Relaxed structures: amorphous Si oxynitride with 51% N

A learned potential made each cell by melting and quenching, and DFT then relaxed it at 0 K.

A cell of the glass, with its volume free (N32O30Si39), relaxed in r2SCAN+rVV10:
101
Lattice="10.5912 0 0 0 10.5912 0 0 0 10.5912" pbc="T T T"
N 6.834 3.559 0.014
O 4.644 5.085 0.164
O 7.673 9.091 0.234
Si 7.059 0.01 0.344
N 9.416 4.643 0.456
O 1.061 6.066 0.459
N 4.716 7.926 0.502
Si 0.316 7.482 0.833
N 5.337 10.547 0.753
Si 7.735 7.607 0.888
N 8.095 1.122 1.188
O 9.309 7.261 1.2
Si 4.48 1.369 1.353
Si 7.211 2.581 1.407
O 0.297 3.062 2.034
O 2.799 3.798 2.1
N 1.254 8.171 2.087
Si 9.618 4.084 2.173
O 6.722 7.476 2.185
Si 5.082 7.736 2.221
N 2.976 1.198 2.29
N 5.703 2.3 2.298
O 9.647 9.611 2.331
O 8.173 3.407 2.395
Si 1.802 2.587 2.538
N 3.811 6.64 2.504
Si 8.592 0.233 2.627
O 7.14 10.08 2.641
Si 3.278 5.073 2.98
Si 2.35 7.285 3.068
Si 0.216 8.918 3.253
N 1.759 5.75 3.516
N 4.943 8.869 3.539
N 9.657 4.93 3.729
N 4.659 4.554 3.772
Si 2.422 0.589 3.884
Si 5.57 3.087 3.857
Si 6.391 9.629 3.965
N 0.985 10.191 4.042
N 1.421 2.026 4.111
N 8.994 0.826 4.187
O 10.427 7.583 4.174
Si 0.308 5.985 4.36
O 2.615 8.087 4.481
Si 0.082 0.969 4.586
O 6.24 6.737 4.592
N 6.915 4.022 4.667
Si 5.712 5.241 4.884
Si 3.895 8.946 4.936
N 7.714 8.964 4.895
N 6.186 0.349 5.033
N 3.499 0.02 5.124
O 4.662 2.406 5.055
Si 8.532 4.565 5.059
Si 7.438 7.43 5.422
Si 7.758 0.082 5.709
Si 4.795 0.975 5.809
O 0.695 5.738 5.926
N 8.465 6.145 5.897
O 0.061 1.122 6.21
N 9.371 3.703 6.29
O 5.07 5.344 6.339
O 4.599 8.366 6.314
O 8.098 1.442 6.589
Si 9.532 2.08 6.848
O 6.895 7.417 7.162
O 7.313 9.93 7.164
Si 1.346 5.814 7.391
O 2.762 5.057 7.495
N 4.938 0.989 7.579
Si 8.312 6.53 7.59
Si 4.348 5.191 7.743
Si 5.354 7.96 7.712
O 1.486 7.368 7.827
Si 9.575 4.183 7.916
O 9.386 7.693 8.023
O 0.734 9.751 8.065
Si 6.282 0.009 8.193
N 2.146 1.612 8.391
N 9.952 2.584 8.444
O 4.955 3.899 8.502
N 8.205 5.083 8.5
N 0.239 5.177 8.521
Si 0.278 8.251 8.456
N 4.766 6.625 8.59
N 5.525 9.188 8.832
Si 3.749 1.294 8.916
Si 1.64 0.047 9.094
Si 0.806 2.232 9.309
O 7.043 0.696 9.439
N 3.212 10.272 9.635
O 0.6 0.807 10.141
Si 5.163 3.649 10.11
O 0.352 8.348 10.069
O 1.237 3.494 10.238
Si 0.358 4.861 10.23
Si 7.88 4.901 10.213
Si 5.263 6.523 10.245
Si 4.566 9.419 10.266
N 4.287 2.208 10.37
N 7.025 6.405 10.458

A cell of the glass, with its volume free (N30O29Si37), relaxed in r2SCAN+rVV10:
96
Lattice="10.7146 0 0 0 10.7146 0 0 0 10.7146" pbc="T T T"
N 4.896 2.826 0.034
N 1.128 4.785 0.166
O 6.896 6.16 0.324
Si 6.066 7.564 0.35
O 8.752 10.144 0.688
Si 6.16 2.131 0.836
N 0.925 7.461 0.936
Si 3.002 10.222 0.864
Si 0.752 1.575 1.049
N 9.18 4.791 1.313
N 7.248 3.312 1.394
Si 7.452 5.057 1.36
N 1.559 0.053 1.563
Si 1.789 4.28 1.638
N 9.761 1.811 1.725
O 1.808 2.654 1.688
N 3.409 8.779 1.681
O 6.03 8.259 1.841
Si 1.925 7.993 2.012
Si 9.036 0.239 2.087
O 5.701 1.238 2.148
Si 8.856 3.234 2.093
O 3.177 4.974 2.217
O 0.693 4.694 2.74
Si 4.747 8.514 2.776
N 7.187 5.68 2.945
O 10.275 10.476 3.058
Si 1.14 10.228 3.153
N 7.827 0.038 3.344
Si 6.129 0.443 3.456
N 1.479 8.579 3.524
N 4.638 7.042 3.648
Si 3.586 5.641 3.671
N 4.845 9.978 3.724
N 8.74 3.599 3.808
Si 8.382 5.323 4.146
Si 5.985 5.964 4.148
O 2.116 0.328 4.179
Si 0.616 5.172 4.254
O 4.812 4.78 4.382
O 9.883 5.959 4.399
N 2.13 6.102 4.485
O 5.982 1.26 4.84
Si 3.494 10.369 4.767
O 9.629 9.113 4.884
Si 8.666 10.414 4.856
Si 1.979 7.796 5.004
Si 9.582 2.954 5.125
N 0.474 3.651 5.098
N 7.273 6.022 5.354
N 9.322 1.223 5.584
N 3.151 8.927 5.639
O 3.774 0.966 5.952
O 7.577 9.994 6.003
O 0.802 7.579 6.054
Si 10.268 8.59 6.323
Si 5.57 0.934 6.391
Si 1.141 3.508 6.64
N 8.836 3.507 6.578
O 2.702 3.968 6.7
O 9.151 7.571 6.848
Si 7.798 6.718 6.86
Si 10.443 0.715 7.029
N 1.143 1.792 7.012
Si 8.107 2.033 7.08
N 5.325 10.075 7.099
Si 3.821 9.218 7.229
N 0.05 9.876 7.184
N 6.504 1.904 7.321
Si 2.668 1.12 7.37
O 6.716 7.805 7.401
Si 6.892 9.424 7.383
O 0.3 4.572 7.573
Si 9.379 4.479 7.887
O 2.774 10.32 7.882
Si 3.678 3.888 7.993
O 8.215 5.598 7.962
O 4.044 7.851 7.974
N 9.309 1.398 8.155
N 3.573 2.213 8.375
N 4.365 5.164 8.608
O 7.743 10.079 8.613
Si 3.858 6.67 9.076
O 2.25 6.784 9.319
Si 10.029 2.164 9.424
N 9.432 3.731 9.463
O 10.248 6.252 9.758
Si 4.096 1.705 9.934
N 0.636 1.593 10.127
Si 7.54 10.197 10.242
Si 1.079 6.456 10.348
O 6.743 8.79 10.304
N 3.804 0.152 10.369
O 4.636 7.203 10.419
O 6.906 0.932 10.615
Si 10.097 4.842 10.616

A cell of the glass, with its volume free (N30O29Si37), relaxed in r2SCAN+rVV10:
96
Lattice="10.3681 0 0 0 10.3681 0 0 0 10.3681" pbc="T T T"
N 8.592 0.135 0.08
O 7.962 3.879 0.383
O 1.772 7.642 0.351
Si 3.339 7.472 0.452
N 0.475 4.466 0.603
O 3.724 5.945 0.776
N 0.92 1.645 0.933
Si 5.314 5.675 1.062
Si 2.594 1.91 1.247
Si 4.481 10.028 1.155
O 5.265 4.121 1.431
N 8.126 8.051 1.382
Si 7.516 0.512 1.492
O 3.743 8.642 1.513
N 6.128 9.756 1.519
Si 0.63 3.242 1.649
O 3.645 0.838 1.899
N 6.959 2.067 1.935
Si 8.14 3.379 1.914
Si 6.637 8.182 2.208
N 5.521 6.878 2.344
N 2.209 3.107 2.458
N 8.824 0.109 2.595
N 9.596 2.872 2.605
Si 5.893 3.277 2.661
O 0.083 8.267 2.802
Si 8.904 8.785 2.77
N 7.268 4.271 3.118
O 2.668 7.092 3.341
Si 9.528 1.358 3.469
Si 4.321 6.992 3.639
N 4.687 2.91 3.742
Si 1.416 8.075 3.74
N 7.419 8.512 3.745
O 0.676 1.085 3.895
O 2.242 9.44 3.939
Si 2.938 2.993 3.979
O 5.563 0.206 4.196
O 4.3 5.547 4.383
O 9.124 5.918 4.399
Si 7.901 4.85 4.581
Si 1.844 0.404 4.746
O 8.645 1.358 4.831
Si 4.836 1.543 4.763
Si 6.268 9.227 4.797
N 3.111 1.483 4.869
N 4.952 8.038 4.864
O 0.651 7.714 5.126
N 2.293 4.068 5.28
O 6.741 5.583 5.447
O 8.454 3.756 5.652
Si 3.557 5.079 5.725
Si 9.767 6.754 5.668
N 5.852 2.052 6.022
Si 8.904 2.279 6.132
O 1.278 10.309 6.202
N 0.206 2.506 6.443
Si 1 4.064 6.492
N 0.496 5.701 6.512
Si 4.398 7.946 6.487
N 6.724 9.638 6.453
O 3.105 6.606 6.552
N 8.678 7.529 6.625
N 4.66 4.491 6.848
Si 6.132 5.441 6.919
N 3.852 9.376 7.032
Si 6.527 0.883 7.083
O 8.024 1.55 7.325
Si 7.427 8.279 7.289
Si 2.293 9.742 7.334
Si 5.58 3.133 7.39
Si 1.533 6.745 7.419
N 5.783 7.108 7.385
Si 0.974 2.115 7.967
N 6.797 4.272 8.019
N 1.48 8.363 7.968
O 2.424 1 8.155
N 1.384 3.742 8.216
N 5.384 1.696 8.373
O 10.208 1.467 8.859
O 9.207 5.096 8.91
O 1.316 6.132 8.907
N 7.148 8.472 9.012
Si 3.929 1.28 9.134
Si 5.875 7.333 9.159
Si 0.456 4.777 9.38
Si 7.688 4.79 9.443
O 4.356 7.736 9.544
O 9.659 7.962 9.613
Si 0.855 8.301 9.57
O 4.199 10.283 9.932
O 0.925 9.848 10.032
N 6.407 5.975 10.082
O 3.352 2.358 10.201
Si 8.378 8.765 10.194
Si 10.275 0.7 10.298

A cell of the glass, with its volume free (N30O29Si37), relaxed in r2SCAN+rVV10:
96
Lattice="10.5281 0 0 0 10.5281 0 0 0 10.5281" pbc="T T T"
Si 7.891 4.881 0.006
N 10.273 3.232 0.195
Si 9.239 10.257 0.206
Si 3.693 3.715 0.316
O 4.74 2.51 0.426
Si 2.626 7.908 0.547
N 5.746 8.177 0.464
N 6.429 5.44 0.64
O 0.985 7.665 0.573
N 8.345 1.046 0.916
N 3.455 6.576 1.121
Si 7.223 8.382 1.18
O 10.398 9.98 1.327
O 5.82 0.588 1.472
N 8.6 4.695 1.579
Si 4.565 1.537 1.691
O 3.121 0.843 1.811
Si 10.201 4.015 1.753
Si 0.651 8.69 1.787
O 3.391 4.15 1.873
O 0.951 5.033 1.978
O 2.302 8.996 1.996
Si 7.271 0.726 2.157
Si 2.561 5.495 2.221
Si 7.172 5.526 2.225
N 7.569 9.596 2.448
N 7.448 7.185 2.508
O 10.094 2.797 2.856
Si 2.937 10.28 3.002
O 4.771 2.29 3.114
O 0.059 7.956 3.07
N 7.413 2.034 3.305
N 6.265 4.709 3.402
O 4.499 9.893 3.4
Si 6.064 3.002 3.722
Si 7.466 8.443 3.698
O 2.62 6.091 3.751
Si 8.959 2.497 3.993
N 1.95 10.499 4.291
Si 10.143 7.803 4.594
O 8.832 3.941 4.756
N 8.703 8.554 4.903
Si 4.835 9.336 4.893
O 9.188 1.274 5.039
Si 5.873 5.052 5.036
N 6.307 8.523 4.994
Si 3.202 6.653 5.194
N 3.485 8.326 5.186
N 5.705 3.36 5.382
N 10.329 6.341 5.367
O 4.545 5.823 5.481
Si 2.193 9.459 5.531
N 0.882 3.808 5.592
Si 10.008 4.657 5.676
O 7.128 5.832 5.688
O 0.755 8.515 5.69
O 5.029 0.159 5.907
Si 7.571 8.64 6.228
Si 4.767 2.559 6.533
O 2.202 6.494 6.523
Si 8.865 0.846 6.583
N 3.205 2.538 6.75
Si 1.645 2.976 6.724
Si 0.707 7.106 6.67
N 7.535 10.253 6.92
O 10.305 0.255 7.078
O 2.511 9.716 7.078
N 9.271 4.934 7.241
Si 7.723 5.747 7.193
O 8.417 2.246 7.333
Si 5.892 0.22 7.361
N 7.746 7.498 7.561
N 5.856 1.941 7.724
O 6.761 4.547 7.865
N 0.75 2.53 8.123
Si 7.183 2.979 8.065
N 10.439 7.307 8.178
N 4.937 9.854 8.45
Si 0.525 0.834 8.469
Si 10.105 5.63 8.561
Si 3.006 9.898 8.636
O 5.163 6.922 8.996
Si 8.797 7.655 8.985
O 0.939 4.982 9.094
N 1.805 0.254 9.297
N 9.649 0.801 9.468
Si 0.991 3.404 9.546
Si 5.004 8.492 9.505
N 8.751 5.983 9.562
O 7.835 3.23 9.693
N 3.288 8.604 9.742
O 4.272 4.84 9.891
O 2.359 3.099 10.257
N 8.49 8.724 10.35
Si 9.046 2.116 10.361
Si 4.987 6.211 10.52

A cell of the glass, with its volume free (N32O30Si39), relaxed in r2SCAN+rVV10:
101
Lattice="10.7237 0 0 0 10.7237 0 0 0 10.7237" pbc="T T T"
Si 2.327 6.973 0.162
O 2.368 8.595 0.182
Si 6.688 6.769 0.524
O 4.861 3.397 0.622
Si 9.2 8.018 0.746
N 9.245 1.254 0.832
Si 7.891 2.275 0.843
Si 1.468 3.301 1.272
N 8.244 6.74 1.302
Si 0.086 0.564 1.436
O 8.267 3.719 1.427
O 0.006 7.901 1.364
N 8.605 9.503 1.366
N 0.146 4.44 1.63
N 1.381 1.615 1.678
O 6.596 1.892 1.745
O 2.701 6.566 1.701
O 5.547 7.143 1.658
Si 4.453 3.253 2.171
N 6.03 10.03 2.236
N 2.78 3.496 2.351
Si 9.425 4.109 2.499
Si 5.691 8.424 2.661
O 0.182 10.196 2.735
Si 5.938 0.87 2.809
Si 0.214 8.544 2.829
Si 7.686 9.82 2.795
N 4.356 1.614 2.902
Si 2.609 1.836 2.925
Si 8.367 6.952 3.038
Si 3.075 7.215 3.116
O 5.25 4.179 3.24
N 8.537 5.287 3.44
N 7.234 8.207 3.443
N 9.848 2.743 3.478
N 4.218 8.459 3.495
O 9.693 7.789 3.586
N 1.607 7.974 3.649
N 7.609 0.64 3.762
O 3.623 6.021 4.12
O 1.763 1.619 4.303
Si 8.629 1.906 4.472
Si 4.777 4.925 4.622
Si 0.371 2.434 4.659
Si 7.841 4.835 4.919
O 7.739 3.19 5.042
O 6.277 5.299 5.21
Si 4.421 8.822 5.151
O 0.969 3.819 5.328
Si 1.58 7.971 5.324
O 5.157 10.231 5.533
N 9.931 1.581 5.618
O 1.297 6.251 5.706
N 3.778 4.198 5.84
O 5.418 7.703 5.761
N 8.883 5.857 5.881
O 0.099 8.245 5.921
O 2.945 8.571 5.894
Si 2.099 4.745 6.043
Si 10.357 6.675 6.21
Si 5.317 10.579 7.185
Si 10.327 1.464 7.276
Si 5.917 7.714 7.297
O 3.759 0.161 7.388
N 0.909 0.584 7.572
O 6.255 1.138 7.647
Si 3.742 3.742 7.569
Si 8.491 6.06 7.567
N 2.279 4.781 7.732
O 0.07 3.268 7.942
O 8.119 4.506 7.932
N 10.14 6.498 7.869
N 7.484 7.348 7.853
O 4.845 6.721 7.976
N 6.009 9.263 7.964
Si 2.457 0.767 8.131
N 8.912 1.891 8.202
N 2.817 2.426 8.191
Si 9.22 3.517 8.609
Si 1.597 3.52 8.666
N 4.935 4.135 8.689
Si 7.444 1.243 8.782
O 0.989 8.642 8.766
Si 7.442 8.749 9.041
Si 10.641 7.482 9.151
Si 4.819 5.779 9.262
N 7.926 10.436 9.428
O 2.566 0.05 9.603
N 9.205 8.198 9.792
O 9.571 4.404 9.921
N 7.108 2.509 9.989
Si 1.494 9.641 9.979
Si 5.867 3.737 10.098
O 3.51 6.253 10.063
N 0.789 6.42 10.234
N 1.417 3.731 10.33
N 6.188 5.456 10.304
O 6.601 8.092 10.303
Si 0.185 4.907 10.701
N 0.136 10.36 10.709
Si 9.109 10.445 10.683

A cell of the glass, with its volume free (N30O29Si37), relaxed in r2SCAN+rVV10:
96
Lattice="10.5924 0 0 0 10.5924 0 0 0 10.5924" pbc="T T T"
Si 2.983 7.24 0.039
Si 0.518 7.578 0.075
N 1.612 6.244 0.234
O 1.701 3.308 0.307
N 2.043 8.718 0.308
Si 1.984 10.466 0.322
Si 3.168 2.785 0.784
O 4.126 6.385 0.855
O 0.546 0.267 0.962
N 3.224 1.015 0.988
N 9.778 7.781 0.954
Si 4.61 4.831 1.127
O 5.916 10.551 1.081
Si 8.528 2.978 1.465
Si 7.536 5.931 1.537
Si 4.552 0.37 1.897
N 8.766 4.64 2.002
N 6.047 5.171 1.998
O 7.133 2.363 2.06
N 3.656 3.717 2.177
Si 9.063 8.274 2.325
Si 10.37 0.426 2.359
N 7.447 7.511 2.384
N 9.607 1.968 2.496
O 9.197 9.912 2.537
O 3.994 9.65 2.643
N 4.938 1.407 3.168
Si 6.479 2.051 3.532
O 0.894 0.361 3.618
Si 4.206 2.937 3.586
Si 8.922 4.78 3.687
Si 6.077 5.052 3.735
O 9.64 7.7 3.739
Si 6.687 7.572 4.022
O 7.597 5.618 4.08
Si 9.032 2.006 4.158
N 5.735 3.494 4.159
Si 4.312 9.591 4.251
O 8.495 3.462 4.448
O 1.303 6.975 4.517
N 5.935 9.142 4.499
N 7.581 1.21 4.601
O 10.155 5.264 4.558
N 5.41 6.326 4.628
O 3.445 8.289 4.59
Si 10.338 6.829 4.86
O 3.359 2.792 4.983
Si 0.505 0.516 5.204
O 10.165 1.813 5.282
N 3.613 0.16 5.367
O 7.632 7.72 5.391
Si 2.426 7.498 5.49
O 10.162 9.794 5.472
Si 4.041 1.76 6.072
Si 6.594 8.78 6.072
O 5.643 1.622 6.202
Si 7.163 1.127 6.303
Si 4.937 6.258 6.309
N 3.2 6.34 6.367
N 10.031 7.292 6.517
N 1.766 8.667 6.568
Si 2.717 10.051 6.627
N 1.418 0.664 6.705
Si 0.095 8.848 6.675
N 7.363 10.089 6.9
N 5.502 7.808 7.02
O 7.873 2.028 7.517
N 3.682 2.243 7.742
N 4.781 5.047 7.682
N 3.855 9.945 7.895
Si 3.256 5.976 8.014
O 10.107 9.847 8.017
Si 9.401 6.924 8.08
O 8.755 5.436 8.245
Si 0.675 0.7 8.256
Si 8.307 9.682 8.289
O 8.258 8.083 8.417
Si 4.689 8.499 8.371
Si 3.971 3.791 8.574
Si 3.688 0.827 8.726
O 10.103 1.679 8.749
N 2.405 4.685 8.706
Si 8.481 1.809 9.048
N 3.595 7.337 9.009
O 0.061 7.355 9.042
N 1.996 0.586 9.327
N 7.851 0.22 9.534
O 5.115 0.971 9.511
O 5.77 9.032 9.499
Si 8.781 4.739 9.752
O 10.367 4.66 9.966
Si 1.376 4.723 10.098
Si 6.202 10.492 10.086
N 8.334 3.065 10.245
N 4.332 3.668 10.347
O 7.77 5.78 10.52
